Relaxed surfaces of VTa2O6 (P42/mnm)

Miller indices refer to the conventional cell with roughly a = 4.8 Å, c = 9.2 Å. A slab's termination, or an adsorbate's site, needn't be the most stable one. Unless it was free, the lattice is the bulk crystal's, which may come from another functional.

A (110) slab (96 O, 32 Ta and 16 V atoms), relaxed in r2SCAN+U:
144
Lattice="9.1498 0 0 0 13.5147 0 0 0 27.8054" pbc="T T F"
O 1.587 3.379 7.45
O 4.575 3.378 7.413
O 7.563 3.379 7.45
O 1.587 10.136 7.45
O 4.575 10.135 7.413
O 7.563 10.136 7.45
Ta 3.018 3.378 8.544
Ta 6.132 3.378 8.544
Ta 3.018 10.135 8.544
Ta 6.132 10.135 8.544
O 0 1.227 8.713
O 2.917 1.312 8.678
O 6.233 1.312 8.678
V 0 3.378 8.726
O 2.918 5.444 8.679
O 6.232 5.444 8.679
O 0 5.531 8.71
O 0 7.985 8.713
O 2.917 8.069 8.678
O 6.233 8.069 8.678
V 0 10.135 8.726
O 2.918 12.201 8.679
O 6.232 12.201 8.679
O 0 12.288 8.71
V 4.575 0 8.966
V 4.575 6.757 8.966
Ta 1.551 -0.001 9.057
Ta 7.599 -0.001 9.057
Ta 1.551 6.756 9.057
Ta 7.599 6.756 9.057
O 4.575 3.377 9.979
O 4.575 10.134 9.979
O 1.64 3.378 10.141
O 7.51 3.378 10.141
O 1.64 10.135 10.141
O 7.51 10.135 10.141
O 1.574 -0.001 10.906
O 7.576 -0.001 10.906
O 1.574 6.757 10.906
O 7.576 6.757 10.906
O 4.575 -0.001 11.034
O 4.575 6.757 11.034
Ta 1.553 3.378 12.046
V 4.575 3.378 12.013
Ta 7.596 3.378 12.046
Ta 1.553 10.135 12.046
V 4.575 10.135 12.013
Ta 7.596 10.135 12.046
O 2.955 1.975 12.18
O 6.195 1.975 12.18
O 0 2.115 12.162
O 0 4.641 12.162
O 2.956 4.781 12.179
O 6.194 4.781 12.179
O 2.955 8.732 12.18
O 6.195 8.732 12.18
O 0 8.872 12.162
O 0 11.398 12.162
O 2.956 11.538 12.179
O 6.194 11.538 12.179
V 0 -0.001 12.326
V 0 6.756 12.326
Ta 3.046 -0.001 12.364
Ta 6.104 -0.001 12.364
Ta 3.046 6.756 12.364
Ta 6.104 6.756 12.364
O 4.575 -0.001 13.594
O 4.575 6.757 13.594
O 1.636 6.756 13.668
O 7.513 6.756 13.668
O 1.636 13.513 13.668
O 7.513 13.513 13.668
O 1.636 3.38 14.136
O 7.513 3.38 14.136
O 1.636 10.137 14.136
O 7.513 10.137 14.136
O 4.575 3.379 14.211
O 4.575 10.136 14.211
Ta 3.046 3.379 15.441
Ta 6.104 3.379 15.441
Ta 3.046 10.136 15.441
Ta 6.104 10.136 15.441
V 0 3.378 15.478
V 0 10.135 15.478
O 0 1.263 15.641
O 2.956 1.403 15.624
O 6.194 1.403 15.624
O 2.956 5.354 15.627
O 6.194 5.354 15.627
O 0 5.494 15.644
O 0 8.02 15.641
O 2.956 8.16 15.624
O 6.194 8.16 15.624
O 2.956 12.112 15.627
O 6.194 12.112 15.627
O 0 12.252 15.644
Ta 1.554 0 15.759
V 4.575 0 15.792
Ta 7.596 0 15.759
Ta 1.554 6.757 15.759
V 4.575 6.757 15.792
Ta 7.596 6.757 15.759
O 4.575 3.377 16.772
O 4.575 10.135 16.772
O 1.574 3.377 16.898
O 7.576 3.377 16.898
O 1.574 10.135 16.898
O 7.576 10.135 16.898
O 1.638 0.002 17.665
O 7.512 0.002 17.665
O 1.638 6.759 17.665
O 7.512 6.759 17.665
O 4.575 0.003 17.826
O 4.575 6.76 17.826
Ta 1.551 3.38 18.748
Ta 7.599 3.38 18.748
Ta 1.551 10.138 18.748
Ta 7.599 10.138 18.748
V 4.575 3.378 18.839
V 4.575 10.135 18.839
V 0 0.002 19.08
O 2.916 2.067 19.127
O 6.233 2.067 19.127
O 0 2.155 19.096
O 0 4.609 19.091
O 2.918 4.693 19.125
O 6.232 4.693 19.125
V 0 6.76 19.08
O 2.916 8.824 19.127
O 6.233 8.824 19.127
O 0 8.912 19.096
O 0 11.366 19.091
O 2.918 11.45 19.125
O 6.232 11.45 19.125
Ta 3.018 0.001 19.26
Ta 6.132 0.001 19.26
Ta 3.018 6.759 19.26
Ta 6.132 6.759 19.26
O 1.587 0.001 20.355
O 4.575 0.001 20.391
O 7.563 0.001 20.355
O 1.587 6.758 20.355
O 4.575 6.758 20.391
O 7.563 6.758 20.355

A (100) slab (48 O, 16 Ta and 8 V atoms), relaxed in r2SCAN+U:
72
Lattice="4.7782 0 0 0 9.1498 0 0 0 33.5819" pbc="T T F"
O 2.871 2.892 7.324
O 2.871 6.258 7.324
O 3.233 0 7.511
V 2.341 4.575 8.431
Ta 2.542 1.531 8.464
Ta 2.542 7.618 8.464
O 1.296 0 9.087
O 1.327 2.907 9.369
O 1.327 6.243 9.369
O 3.806 1.608 9.862
O 3.873 4.575 9.945
O 3.806 7.542 9.862
V 0.052 0 10.787
Ta 0.065 3.044 10.821
Ta 0.065 6.105 10.821
O 0.961 4.575 11.697
O 1.028 1.612 11.785
O 1.028 7.538 11.785
O 3.415 2.948 12.236
O 3.415 6.202 12.236
O 3.336 0 12.317
Ta 2.435 1.547 13.206
V 2.448 4.575 13.216
Ta 2.435 7.603 13.206
O 1.533 0 14.099
O 1.45 2.96 14.178
O 1.45 6.19 14.178
O 3.838 1.617 14.625
O 3.838 7.533 14.625
O 3.929 4.575 14.707
V 0.044 0 15.597
Ta 0.048 3.023 15.597
Ta 0.048 6.127 15.597
O 0.943 4.575 16.487
O 1.029 1.616 16.572
O 1.029 7.534 16.572
O 3.418 2.959 17.011
O 3.418 6.191 17.011
O 3.332 0 17.096
Ta 2.437 1.552 17.986
V 2.433 4.575 17.986
Ta 2.437 7.598 17.986
O 1.54 0 18.876
O 1.449 2.958 18.959
O 1.449 6.191 18.959
O 3.839 1.615 19.405
O 3.839 7.535 19.405
O 3.923 4.575 19.485
V 0.059 0 20.367
Ta 0.046 3.028 20.377
Ta 0.046 6.122 20.377
O 1.026 1.627 21.347
O 0.947 4.575 21.266
O 1.026 7.523 21.347
O 3.417 2.963 21.798
O 3.417 6.187 21.798
O 3.35 0 21.887
Ta 2.454 1.531 22.762
V 2.441 4.575 22.796
Ta 2.454 7.619 22.762
O 1.484 0 23.639
O 1.417 2.967 23.721
O 1.417 6.183 23.721
O 3.716 1.668 24.214
O 3.716 7.482 24.214
O 3.685 4.575 24.496
Ta 0.153 3.044 25.12
Ta 0.153 6.106 25.12
V 4.73 0 25.152
O 0.844 4.575 26.072
O 0.481 1.683 26.259
O 0.481 7.467 26.259
